Relaxed structures from a DFT study of these cases:
- an O vacancy with added 2 F near the interface of amorphous Al2O3 on bixbyite In2O3(001)
- an O vacancy near the interface of amorphous Al2O3 on bixbyite In2O3(001)

They can include metastable forms and reference structures, such as a clean host or a free molecule. Learned potentials proposed many of the starting structures, and made any amorphous part.

A periodic cell (Al44F2In48O137), relaxed in r2SCAN:
231
Lattice="10.1571 0 0 0 10.1571 0 0 0 26.5713" pbc="T T T"
O 6.474 4.02 0.137
O 1.968 4.516 0.249
O 3.886 9.465 0.324
In 2.682 7.756 0.931
In 0.211 9.824 1.041
In 7.882 2.691 1.103
In 0.091 4.965 1.058
In 7.598 7.755 1.122
In 5.293 0.575 1.222
In 2.711 2.793 1.218
In 5.344 5.433 1.259
O 9.318 1.234 2.066
O 1.206 6.423 2.134
O 6.31 9.101 2.11
O 4.195 4.047 2.275
O 4.006 6.788 2.33
O 9.072 8.652 2.45
O 1.719 9.148 2.374
O 3.658 1.336 2.485
O 8.758 4.131 2.465
O 6.797 6.344 2.511
O 6.514 1.741 2.602
O 1.387 3.629 2.68
In 7.822 0.114 3.312
In 2.661 5.226 3.335
In 0.472 7.746 3.629
In 4.938 2.66 3.747
In 9.991 2.655 3.656
In 5.522 7.785 3.655
In 2.671 0.121 3.931
In 7.813 5.232 4.031
O 3.99 8.699 4.742
O 8.755 1.269 4.832
O 1.354 1.659 4.795
O 6.46 3.703 4.796
O 9.111 6.799 4.8
O 6.78 9.197 4.845
O 1.729 6.317 4.875
O 3.676 4.067 5.027
O 4.113 1.28 5.136
O 9.227 4.019 5.248
O 6.328 6.458 5.21
O 1.233 9.083 5.168
In 0.122 0.465 6.19
In 2.68 2.566 6.227
In 7.794 2.701 6.206
In 5.249 4.953 6.198
In 0.157 5.554 6.22
In 2.662 7.756 6.182
In 7.743 7.785 6.202
In 5.189 9.998 6.253
O 6.491 1.317 7.112
O 1.363 4.028 7.21
O 4.059 6.382 7.197
O 9.174 9.096 7.167
O 8.699 6.321 7.54
O 3.591 9.095 7.538
O 1.59 1.225 7.567
F 4.085 1.477 7.646
O 9.116 1.754 7.63
O 6.688 4.085 7.553
O 1.275 6.833 7.617
O 6.389 8.741 7.621
F 4.026 3.865 7.936
In 7.78 0.157 8.39
In 2.56 5.365 8.499
In 4.849 7.786 8.747
In 5.606 2.589 8.799
In 0.488 2.698 8.767
In 9.928 7.79 8.773
In 2.738 0.229 9.063
In 7.732 5.228 9.085
O 6.398 6.816 9.838
O 9.098 3.668 9.863
O 1.332 8.774 9.875
O 8.721 9.21 9.935
O 6.811 1.238 9.959
O 1.682 4.154 10
O 3.616 6.417 9.983
O 4.051 1.81 10.104
O 1.275 1.382 10.349
O 6.357 4.045 10.301
O 9.171 6.434 10.323
O 4.096 9.193 10.299
In 7.781 2.709 11.289
In 0.115 4.895 11.318
In 5.244 5.605 11.287
In 7.715 7.797 11.28
In 2.683 7.872 11.306
In 0.135 10.009 11.291
In 5.179 0.539 11.39
In 2.662 2.704 11.402
O 4.132 4.069 12.204
O 1.226 6.452 12.337
O 6.28 9.134 12.251
O 9.191 1.378 12.374
O 8.74 4.123 12.648
O 6.797 6.37 12.609
O 9.095 8.777 12.631
O 6.431 1.822 12.666
O 4.025 6.909 12.684
O 1.678 9.216 12.675
O 1.343 3.678 12.777
O 3.611 1.323 12.915
In 7.687 0.133 13.435
In 2.731 5.308 13.391
In 0.393 7.756 13.801
In 9.982 2.738 13.934
In 4.919 2.759 13.884
In 5.511 7.76 13.944
In 7.867 5.324 14.159
In 2.557 0.072 14.315
O 3.817 4.282 14.827
O 8.914 7.001 14.878
O 6.979 8.978 14.897
O 4.152 9.038 15.029
O 1.055 1.428 15.101
O 6.713 3.582 15.096
O 8.675 1.138 15.207
O 5.786 1.254 15.229
O 9.336 4.182 15.346
O 6.106 6.161 15.263
O 2.121 6.306 15.25
O 1.095 8.916 15.456
Al 7.243 2.007 15.794
Al 7.997 8.087 15.961
Al 4.77 0.141 16.11
Al 10.128 0.19 16.108
O 3.333 1.163 16.297
Al 6.024 4.753 16.265
Al 3.05 4.946 16.293
O 1.598 3.884 16.431
Al 1.908 2.102 16.741
Al 0.053 4.791 16.731
Al 1.672 7.33 16.667
O 9.131 9.076 16.94
O 4.63 4.1 17.129
O 0.114 6.523 17.21
O 7.464 4.881 17.397
O 7.063 7.608 17.368
O 0.62 1.092 17.546
O 7.308 2.063 17.561
O 2.859 6.143 17.641
O 5.579 9.896 17.597
O 1.464 8.521 18.03
O 9.764 3.949 18.328
Al 8.002 3.477 18.416
Al 7.589 6.323 18.408
Al 9.867 8.137 18.369
O 2.449 2.783 18.48
Al 4.17 3.203 18.563
Al 5.856 8.301 18.584
Al 6.52 0.814 18.72
O 4.145 8.008 18.992
Al 0.756 0.706 19.28
O 5.017 1.818 19.382
Al 1.093 3.591 19.365
Al 3.386 6.24 19.394
O 6.202 6.591 19.401
Al 2.597 8.722 19.362
O 8.899 6.952 19.456
O 6.821 9.406 19.609
O 9.745 9.533 19.622
O 6.931 3.91 19.723
O 4.285 4.57 19.659
O 2.458 0.274 19.771
O 7.723 1.446 20.042
O 0.302 2.192 20.176
O 1.882 4.861 20.29
O 2.106 7.317 20.294
Al 5.943 5.311 20.598
Al 8.238 9.832 20.665
Al 3.938 1.017 20.771
Al 6.49 2.566 20.913
O 4.293 6.269 21.216
Al 8.568 6.782 21.258
Al 3.684 4.247 21.421
O 3.105 2.479 21.513
Al 9.264 2.267 21.563
Al 1.661 6.168 21.638
O 5.542 1.222 21.732
O 7.308 5.678 21.738
O 5.447 3.945 21.788
O 7.902 8.369 21.801
O 3.744 9.495 21.769
O 9.169 0.538 22.021
O 10.052 6.116 22.004
O 7.76 2.95 22.104
Al 3.994 7.723 22.196
O 0.153 3.387 22.508
O 2.511 4.677 22.723
Al 1.834 2.854 22.814
O 1.496 0.971 22.933
O 2.401 7.354 22.858
Al 6.937 4.236 23.081
Al 2.938 10.154 23.194
Al 6.946 8.293 23.339
Al 0.012 0.075 23.394
Al 9.954 4.952 23.4
Al 5.737 1.187 23.475
O 5.223 7.74 23.491
O 0.112 8.569 23.943
O 6.907 10.021 23.974
O 4.115 0.917 24.116
O 6.17 2.732 24.16
O 8.431 4.667 24.168
O 6.124 5.39 24.168
O 7.951 7.372 24.431
Al 1.758 7.707 24.534
O 1.673 3.138 24.597
O 0.853 5.871 24.559
O 2.492 9.356 24.649
O 9.501 1.054 24.776
Al 4.836 6.363 24.887
Al 2.336 4.862 25.123
O 4.118 4.593 25.311
Al 7.493 5.795 25.256
Al 7.934 0.352 25.364
O 3.14 6.817 25.438
Al 9.454 7.765 25.382
Al 0.478 2.247 25.567
Al 5.277 3.276 25.569
Al 3.234 0.473 25.741
O 6.027 6.734 26.287
O 0.881 8.064 26.312
O 8.616 9.144 26.293
O 4.228 2.016 26.415
O 1.6 1.167 26.519
O 6.952 1.176 26.503
O 9.6 3.228 26.545
O 8.796 6.336 26.534

A periodic cell (Al44F2In48O137), relaxed in r2SCAN:
231
Lattice="10.1571 0 0 0 10.1571 0 0 0 26.5713" pbc="T T T"
O 6.475 4.026 0.139
O 1.969 4.523 0.25
O 3.888 9.471 0.325
In 2.684 7.762 0.932
In 0.213 9.831 1.043
In 7.883 2.697 1.105
In 0.093 4.971 1.06
In 7.6 7.762 1.124
In 5.294 0.581 1.224
In 2.712 2.8 1.22
In 5.346 5.44 1.262
O 9.319 1.241 2.068
O 1.207 6.43 2.135
O 6.312 9.108 2.112
O 4.197 4.054 2.277
O 4.008 6.794 2.331
O 1.721 9.155 2.375
O 3.659 1.343 2.487
O 8.759 4.138 2.467
O 6.799 6.351 2.513
O 9.073 8.658 2.452
O 6.516 1.747 2.604
O 1.388 3.637 2.681
In 7.824 0.121 3.314
In 2.662 5.233 3.336
In 0.474 7.752 3.631
In 4.939 2.667 3.749
In 9.992 2.662 3.658
In 5.524 7.792 3.657
In 2.672 0.128 3.932
In 7.815 5.239 4.033
O 3.992 8.706 4.744
O 8.756 1.276 4.833
O 1.355 1.666 4.796
O 6.462 3.71 4.797
O 9.113 6.806 4.802
O 6.782 9.204 4.847
O 1.731 6.324 4.876
O 3.678 4.074 5.029
O 4.114 1.286 5.137
O 6.33 6.465 5.211
O 1.235 9.09 5.17
O 9.229 4.026 5.25
In 0.124 0.472 6.192
In 2.681 2.573 6.228
In 7.795 2.708 6.207
In 5.25 4.96 6.2
In 0.159 5.561 6.221
In 2.663 7.764 6.184
In 7.745 7.793 6.203
In 5.191 10.005 6.254
O 6.492 1.324 7.114
O 1.365 4.035 7.212
O 4.061 6.391 7.199
O 9.176 9.103 7.169
O 8.701 6.328 7.542
O 3.592 9.103 7.54
O 1.591 1.232 7.569
F 4.085 1.487 7.647
O 9.117 1.761 7.632
O 6.69 4.093 7.554
O 1.277 6.841 7.618
O 6.391 8.749 7.623
F 4.029 3.873 7.939
In 7.782 0.164 8.391
In 2.562 5.372 8.501
In 4.851 7.793 8.749
In 5.608 2.597 8.8
In 0.489 2.705 8.768
In 9.93 7.798 8.775
In 2.74 0.236 9.065
In 7.734 5.235 9.086
O 6.4 6.824 9.839
O 9.1 3.675 9.865
O 1.334 8.781 9.877
O 8.723 9.218 9.936
O 6.813 1.245 9.961
O 1.684 4.161 10.002
O 3.618 6.425 9.985
O 4.052 1.817 10.105
O 6.359 4.052 10.303
O 9.173 6.442 10.325
O 4.098 9.2 10.301
O 1.277 1.39 10.351
In 7.783 2.716 11.29
In 0.118 4.903 11.319
In 5.246 5.612 11.288
In 7.716 7.804 11.281
In 2.685 7.879 11.307
In 0.136 10.016 11.292
In 5.181 0.547 11.39
In 2.664 2.711 11.403
O 4.134 4.076 12.205
O 1.228 6.46 12.34
O 6.281 9.141 12.253
O 9.193 1.385 12.376
O 8.743 4.13 12.649
O 6.799 6.378 12.61
O 9.096 8.785 12.633
O 6.434 1.829 12.668
O 4.027 6.917 12.686
O 1.68 9.223 12.677
O 1.345 3.686 12.779
O 3.614 1.33 12.917
In 7.689 0.141 13.437
In 2.733 5.315 13.392
In 0.394 7.764 13.802
In 9.985 2.745 13.935
In 4.922 2.766 13.885
In 5.513 7.768 13.945
In 7.869 5.332 14.16
In 2.559 0.079 14.316
O 3.82 4.288 14.828
O 8.916 7.008 14.88
O 6.981 8.985 14.899
O 4.154 9.046 15.031
O 1.058 1.435 15.103
O 6.716 3.59 15.097
O 8.678 1.145 15.208
O 5.788 1.261 15.231
O 9.339 4.189 15.348
O 6.109 6.169 15.265
O 2.126 6.313 15.253
O 1.097 8.923 15.457
Al 7.246 2.015 15.795
Al 7.999 8.094 15.963
Al 4.773 0.148 16.112
Al 10.131 0.197 16.109
O 3.336 1.171 16.299
Al 6.027 4.76 16.266
Al 3.053 4.954 16.294
O 1.601 3.892 16.432
Al 1.911 2.109 16.742
Al 0.056 4.798 16.733
Al 1.675 7.337 16.669
O 9.133 9.083 16.941
O 4.633 4.107 17.13
O 0.117 6.531 17.212
O 7.466 4.889 17.398
O 7.065 7.616 17.37
O 0.622 1.099 17.547
O 7.311 2.07 17.563
O 2.862 6.149 17.643
O 5.582 9.904 17.598
O 1.467 8.529 18.031
O 9.768 3.957 18.331
Al 8.005 3.485 18.418
Al 7.591 6.33 18.41
Al 9.87 8.143 18.37
O 2.451 2.791 18.481
Al 4.173 3.21 18.564
Al 5.859 8.309 18.585
Al 6.523 0.821 18.722
O 4.147 8.017 18.993
Al 0.758 0.713 19.281
O 5.02 1.826 19.384
Al 1.096 3.598 19.368
Al 3.391 6.249 19.395
O 6.203 6.599 19.403
Al 2.599 8.729 19.364
O 8.902 6.959 19.458
O 6.824 9.413 19.61
O 9.747 9.54 19.623
O 6.934 3.918 19.725
O 4.288 4.579 19.659
O 2.461 0.282 19.772
O 7.726 1.454 20.044
O 0.304 2.199 20.177
O 1.887 4.865 20.295
O 2.107 7.323 20.294
Al 5.944 5.318 20.599
Al 8.241 9.839 20.667
Al 3.939 1.025 20.772
Al 6.491 2.573 20.914
O 4.295 6.278 21.217
Al 8.569 6.788 21.259
Al 3.683 4.255 21.421
O 3.106 2.486 21.514
Al 9.264 2.273 21.564
Al 1.663 6.175 21.64
O 5.543 1.228 21.733
O 7.309 5.684 21.74
O 5.447 3.952 21.789
O 7.903 8.376 21.802
O 3.745 9.502 21.77
O 9.171 0.544 22.023
O 10.054 6.122 22.004
O 7.761 2.957 22.105
Al 3.996 7.73 22.198
O 0.154 3.394 22.509
O 2.513 4.683 22.726
Al 1.835 2.86 22.816
O 1.497 0.978 22.934
O 2.403 7.361 22.859
Al 6.938 4.243 23.082
Al 2.94 0.004 23.196
Al 6.948 8.3 23.34
Al 0.013 0.082 23.396
Al 9.956 4.958 23.401
Al 5.739 1.194 23.477
O 5.225 7.747 23.493
O 0.113 8.575 23.944
O 6.909 10.028 23.975
O 4.117 0.924 24.117
O 6.171 2.739 24.162
O 8.433 4.674 24.169
O 6.126 5.397 24.169
O 7.953 7.379 24.432
Al 1.76 7.714 24.536
O 1.673 3.144 24.598
O 0.855 5.878 24.56
O 2.493 9.363 24.65
O 9.503 1.06 24.778
Al 4.837 6.37 24.889
Al 2.337 4.868 25.123
O 4.119 4.6 25.312
Al 7.494 5.803 25.256
Al 7.936 0.358 25.366
O 3.142 6.824 25.439
Al 9.456 7.772 25.383
Al 0.479 2.254 25.569
Al 5.278 3.283 25.571
Al 3.235 0.48 25.742
O 6.028 6.74 26.288
O 0.883 8.071 26.313
O 8.618 9.151 26.295
O 4.229 2.022 26.416
O 1.601 1.173 26.52
O 6.953 1.182 26.504
O 9.6 3.235 26.546
O 8.797 6.343 26.535

A periodic cell (Al44F2In48O137, charge +2), relaxed in r2SCAN:
231
Lattice="10.1571 0 0 0 10.1571 0 0 0 26.5713" pbc="T T T"
O 6.65 4.11 0.041
O 2.151 4.523 0.149
O 3.899 9.359 0.296
In 2.635 7.716 0.927
In 0.156 4.943 1.008
In 7.922 2.696 1.133
In 0.197 9.777 1.054
In 2.74 2.726 1.195
In 5.297 5.401 1.191
In 7.611 7.71 1.173
In 5.275 0.502 1.255
O 9.302 1.217 2.046
O 1.2 6.395 2.091
O 6.318 9.07 2.129
O 4.239 3.963 2.191
O 3.986 6.746 2.292
O 1.714 9.104 2.379
O 3.666 1.278 2.513
O 8.786 4.141 2.459
O 6.759 6.282 2.497
O 9.079 8.632 2.465
O 6.517 1.72 2.582
O 1.378 3.619 2.567
In 7.827 0.103 3.332
In 2.677 5.212 3.287
In 9.97 2.668 3.639
In 0.482 7.723 3.649
In 5.522 7.724 3.659
In 4.942 2.633 3.751
In 2.678 0.08 3.953
In 7.813 5.212 4.044
O 1.32 1.646 4.717
O 4.006 8.665 4.737
O 8.742 1.272 4.842
O 6.465 3.662 4.81
O 1.732 6.325 4.841
O 9.108 6.79 4.795
O 6.786 9.171 4.844
O 3.666 4.116 4.865
O 4.081 1.274 5.203
O 6.339 6.428 5.214
O 1.253 9.085 5.187
O 9.245 4.012 5.258
In 2.59 2.659 6.063
In 0.143 0.47 6.204
In 7.782 2.689 6.245
In 5.254 4.9 6.196
In 0.175 5.573 6.231
In 2.687 7.745 6.198
In 7.758 7.766 6.218
In 5.236 9.971 6.212
O 6.372 1.345 7.195
O 1.419 4.075 7.206
O 4.071 6.333 7.196
O 9.174 9.117 7.169
F 4.24 3.177 7.263
O 1.728 1.287 7.517
O 3.643 9.182 7.519
O 9.149 1.74 7.621
O 6.765 4.131 7.575
O 8.745 6.344 7.552
O 1.312 6.858 7.619
O 6.407 8.734 7.616
In 7.76 0.17 8.404
In 2.627 5.378 8.541
In 0.54 2.723 8.748
In 4.856 7.827 8.768
In 9.951 7.815 8.775
In 5.672 2.742 8.885
In 2.706 0.207 9.08
In 7.801 5.255 9.116
F 4.383 4.42 9.302
O 6.404 6.834 9.836
O 4.051 1.768 9.906
O 9.183 3.683 9.857
O 1.322 8.83 9.876
O 8.715 9.226 9.939
O 6.857 1.293 9.972
O 1.698 4.182 10.005
O 3.537 6.623 9.986
O 1.291 1.411 10.331
O 9.203 6.469 10.341
O 4.11 9.245 10.316
O 6.569 4.092 10.437
In 5.216 5.603 11.197
In 5.221 0.578 11.336
In 2.72 2.742 11.322
In 7.89 2.721 11.319
In 0.169 4.931 11.327
In 7.72 7.805 11.29
In 0.129 10.044 11.287
In 2.686 7.949 11.351
O 4.16 4.081 12.199
O 6.298 9.162 12.238
O 9.246 1.404 12.406
O 1.246 6.491 12.364
O 6.468 1.834 12.642
O 6.787 6.384 12.621
O 9.101 8.797 12.639
O 8.83 4.158 12.684
O 4.039 6.924 12.679
O 1.667 9.277 12.681
O 1.424 3.699 12.786
O 3.643 1.368 12.851
In 7.706 0.166 13.427
In 2.764 5.338 13.404
In 4.958 2.807 13.826
In 0.407 7.79 13.811
In 5.505 7.805 13.905
In 10.045 2.793 13.952
In 7.898 5.347 14.159
In 2.555 0.147 14.289
O 3.98 4.427 14.858
O 8.922 7.033 14.899
O 6.97 9.01 14.88
O 4.15 9.12 15
O 1.072 1.47 15.13
O 6.73 3.624 15.054
O 8.685 1.155 15.208
O 5.803 1.316 15.195
O 6.152 6.234 15.278
O 2.106 6.331 15.257
O 9.357 4.203 15.394
O 1.099 8.957 15.456
Al 7.27 2.057 15.781
Al 7.97 8.112 15.953
Al 4.762 0.232 16.073
Al 10.121 0.216 16.116
Al 5.949 4.758 16.199
O 3.343 1.249 16.328
Al 3.086 5.018 16.307
O 1.646 3.94 16.451
Al 1.696 7.395 16.659
Al 1.895 2.147 16.783
Al 0.084 4.822 16.772
O 9.101 9.091 16.934
O 4.616 4.123 17.177
O 0.158 6.554 17.25
O 7.001 7.655 17.35
O 7.413 4.902 17.359
O 5.621 10.006 17.531
O 0.587 1.131 17.563
O 7.322 2.121 17.552
O 3.014 6.283 17.605
O 1.409 8.591 18.006
Al 9.815 8.134 18.345
Al 7.99 3.543 18.408
O 9.769 4.004 18.382
Al 7.412 6.322 18.378
O 2.389 2.831 18.544
Al 5.835 8.456 18.484
Al 4.116 3.239 18.599
Al 6.524 0.887 18.699
O 4.157 8.242 18.974
O 5.909 6.517 19.248
Al 0.698 0.721 19.293
Al 3.769 6.433 19.3
Al 2.544 8.771 19.314
O 4.995 1.857 19.395
O 8.724 6.955 19.43
Al 1.054 3.595 19.484
O 6.808 9.441 19.573
O 9.707 9.518 19.64
O 6.897 3.963 19.719
O 4.164 4.595 19.718
O 2.397 0.298 19.787
O 7.685 1.472 20.037
O 2.157 7.26 20.132
O 0.238 2.186 20.226
Al 5.85 5.292 20.605
O 1.772 4.716 20.659
Al 8.193 9.87 20.657
Al 3.898 1.015 20.763
Al 6.452 2.572 20.893
O 4.342 6.349 21.213
Al 8.44 6.811 21.233
Al 1.487 6.313 21.448
O 3.052 2.427 21.537
Al 3.573 4.224 21.483
Al 9.249 2.288 21.632
O 5.518 1.202 21.722
O 5.389 3.926 21.782
O 7.164 5.742 21.761
O 7.836 8.403 21.795
O 3.688 9.482 21.766
O 9.929 6.148 21.96
O 9.096 0.552 22.053
O 7.73 3.002 22.08
Al 3.935 7.732 22.192
O 0.152 3.379 22.618
O 2.297 7.294 22.753
Al 1.849 2.789 22.907
O 1.431 0.921 22.96
Al 6.808 4.208 23.07
O 2.781 4.463 23.074
Al 2.886 10.134 23.186
Al 6.936 8.317 23.344
Al 10.101 0.041 23.404
Al 9.844 4.963 23.378
Al 5.686 1.159 23.457
O 5.189 7.808 23.5
O 0.03 8.523 23.938
O 6.873 10.022 24
O 4.075 0.868 24.123
O 6.128 2.712 24.134
O 8.284 4.691 24.132
O 5.888 5.333 24.238
O 0.821 5.79 24.503
O 7.842 7.309 24.451
Al 1.681 7.616 24.48
O 2.482 9.25 24.609
O 1.713 2.985 24.686
O 9.468 1.014 24.813
Al 2.424 4.768 24.91
Al 4.861 6.644 24.887
O 3.131 6.706 25.285
Al 7.887 0.359 25.391
Al 7.401 5.687 25.371
Al 9.367 7.737 25.385
Al 0.486 2.152 25.594
O 4.223 4.466 25.587
Al 3.22 0.372 25.73
Al 5.427 3.089 25.689
O 6.001 6.783 26.303
O 0.849 7.992 26.278
O 8.555 9.133 26.313
O 6.885 1.299 26.446
O 4.254 1.9 26.448
O 1.6 1.06 26.55
O 9.667 3.225 26.546
O 8.772 6.303 26.539

A periodic cell (Al44F2In48O137, charge +3, net moment 1 μB), relaxed in r2SCAN:
231
Lattice="10.1571 0 0 0 10.1571 0 0 0 26.5713" pbc="T T T"
O 6.668 4.139 0.051
O 2.107 4.545 0.163
O 3.896 9.375 0.298
In 2.637 7.731 0.935
In 0.166 4.968 0.983
In 0.201 9.807 1.05
In 7.934 2.724 1.134
In 2.732 2.773 1.182
In 5.288 5.418 1.169
In 7.61 7.733 1.165
In 5.264 0.519 1.258
O 9.298 1.234 2.053
O 1.205 6.417 2.094
O 6.317 9.092 2.128
O 4.241 3.99 2.2
O 3.989 6.764 2.298
O 1.713 9.127 2.379
O 3.662 1.304 2.522
O 8.797 4.16 2.46
O 6.752 6.301 2.486
O 9.077 8.652 2.461
O 6.517 1.735 2.574
O 1.393 3.624 2.606
In 7.825 0.117 3.317
In 2.674 5.222 3.276
In 9.972 2.679 3.632
In 0.481 7.733 3.627
In 5.513 7.738 3.638
In 4.937 2.644 3.734
In 2.672 0.093 3.942
In 7.801 5.219 4.013
O 1.309 1.636 4.726
O 4.009 8.687 4.74
O 8.732 1.272 4.845
O 6.455 3.668 4.807
O 1.733 6.322 4.835
O 9.102 6.797 4.776
O 6.785 9.187 4.844
O 3.667 4.114 4.891
O 4.087 1.301 5.231
O 6.334 6.444 5.202
O 1.251 9.081 5.183
O 9.206 4.011 5.251
In 2.593 2.642 6.051
In 0.133 0.461 6.182
In 7.764 2.68 6.225
In 5.254 4.914 6.158
In 0.146 5.571 6.178
In 2.675 7.746 6.175
In 7.761 7.775 6.188
In 5.238 9.97 6.196
O 1.339 4.026 7.15
O 6.331 1.365 7.209
O 4.073 6.329 7.187
O 9.18 9.105 7.172
O 1.73 1.265 7.52
F 4.056 3.368 7.464
O 8.717 6.337 7.537
O 3.654 9.164 7.517
O 9.127 1.721 7.615
O 6.714 4.126 7.577
O 1.292 6.819 7.57
O 6.423 8.733 7.619
In 7.762 0.162 8.392
In 2.599 5.259 8.386
In 0.531 2.674 8.73
In 4.874 7.801 8.723
In 9.96 7.778 8.742
In 5.656 2.75 8.879
In 2.725 0.181 9.06
In 7.804 5.234 9.086
F 4.393 4.722 9.489
O 9.198 3.657 9.845
O 3.203 6.767 9.777
O 4.068 1.767 9.89
O 6.339 6.801 9.883
O 1.364 8.758 9.879
O 8.754 9.211 9.937
O 6.856 1.264 9.967
O 1.729 4.133 9.955
O 1.304 1.348 10.327
O 9.197 6.444 10.317
O 4.123 9.208 10.319
O 6.605 4.029 10.409
In 5.247 0.556 11.332
In 2.736 2.708 11.306
In 7.92 2.662 11.3
In 0.184 4.906 11.286
In 5.396 5.494 11.338
In 7.738 7.797 11.271
In 0.136 9.998 11.286
In 2.725 7.976 11.426
O 4.202 4.014 12.209
O 6.309 9.126 12.238
O 9.253 1.341 12.396
O 1.278 6.463 12.361
O 6.486 1.811 12.65
O 6.897 6.364 12.647
O 4.107 6.84 12.582
O 1.42 3.662 12.73
O 8.842 4.122 12.66
O 9.12 8.731 12.665
O 1.676 9.263 12.707
O 3.654 1.313 12.833
In 7.699 0.133 13.44
In 2.781 5.276 13.372
In 0.448 7.761 13.803
In 4.948 2.732 13.868
In 10.065 2.724 13.898
In 5.538 7.742 13.913
In 7.879 5.249 14.175
In 2.592 0.123 14.31
O 3.862 4.293 14.836
O 7.053 8.898 14.844
O 9.004 6.95 15.046
O 4.183 9.059 14.98
O 1.075 1.412 15.108
O 6.68 3.578 15.087
O 8.689 1.108 15.207
O 5.84 1.217 15.2
O 2.186 6.345 15.226
O 6.155 6.169 15.257
O 9.276 4.043 15.358
O 1.079 8.905 15.476
Al 7.278 2.022 15.784
Al 7.977 8.101 16.029
Al 4.786 0.153 16.092
Al 10.121 0.208 16.108
O 3.353 1.183 16.291
Al 5.995 4.756 16.255
Al 3.034 4.965 16.284
O 1.6 3.86 16.362
Al 1.612 7.341 16.627
Al 0.027 4.645 16.704
Al 1.917 2.104 16.758
O 0.006 6.439 16.938
O 9.086 9.123 16.976
O 4.594 4.174 17.162
O 7.451 4.887 17.389
O 7.022 7.623 17.389
O 7.292 2.097 17.548
O 0.615 1.108 17.56
O 5.575 9.918 17.583
O 2.717 6.124 17.674
O 1.325 8.472 18.03
Al 7.973 3.49 18.45
O 9.768 3.988 18.368
Al 7.537 6.32 18.413
O 2.393 2.861 18.508
Al 9.741 8.35 18.477
Al 4.127 3.265 18.593
Al 5.835 8.349 18.59
Al 6.477 0.866 18.708
O 4.096 8.047 18.913
Al 0.734 0.815 19.32
Al 2.539 8.764 19.283
O 4.968 1.86 19.362
Al 3.431 6.323 19.378
O 6.156 6.637 19.412
O 8.871 7.014 19.427
Al 1.08 3.653 19.47
O 6.795 9.457 19.611
O 2.425 0.303 19.729
O 6.885 3.996 19.721
O 4.196 4.628 19.693
O 9.7 9.666 19.691
O 7.664 1.522 20.007
O 0.266 2.263 20.246
O 2.061 7.346 20.204
O 1.824 4.834 20.571
Al 5.868 5.362 20.619
Al 8.162 9.955 20.706
Al 3.911 1.052 20.762
Al 6.474 2.627 20.909
O 4.268 6.341 21.21
Al 8.45 6.846 21.253
O 3.058 2.481 21.51
Al 3.615 4.277 21.508
Al 1.476 6.351 21.533
O 5.532 1.248 21.708
Al 9.289 2.356 21.679
O 3.695 9.516 21.746
O 5.406 3.973 21.784
O 7.181 5.779 21.798
O 7.866 8.449 21.8
O 9.925 6.165 21.993
O 9.089 0.624 22.074
O 7.759 3.064 22.072
Al 3.937 7.761 22.189
O 0.192 3.439 22.63
O 2.313 7.344 22.789
O 1.443 0.949 22.934
Al 1.879 2.823 22.92
Al 6.826 4.261 23.088
O 2.763 4.512 23.061
Al 2.89 10.151 23.185
Al 6.952 8.349 23.345
Al 10.11 0.077 23.41
Al 9.851 4.997 23.424
Al 5.692 1.189 23.45
O 5.202 7.845 23.474
O 0.035 8.56 23.939
O 6.88 10.054 23.991
O 4.08 0.899 24.11
O 6.155 2.735 24.117
O 8.296 4.712 24.16
O 5.89 5.368 24.253
O 0.839 5.83 24.519
O 7.847 7.34 24.454
Al 1.692 7.646 24.512
O 2.488 9.283 24.616
O 1.738 3.002 24.693
O 9.477 1.051 24.809
Al 4.887 6.697 24.878
Al 2.443 4.794 24.954
O 3.161 6.715 25.298
Al 7.889 0.408 25.384
Al 7.402 5.713 25.38
Al 9.367 7.777 25.385
Al 0.494 2.186 25.603
O 4.264 4.424 25.574
Al 3.222 0.402 25.736
Al 5.492 3.053 25.705
O 6.006 6.823 26.308
O 0.854 8.023 26.279
O 8.552 9.181 26.313
O 6.859 1.365 26.412
O 4.253 1.909 26.455
O 9.652 3.236 26.545
O 8.777 6.34 26.539
O 1.6 1.084 26.556
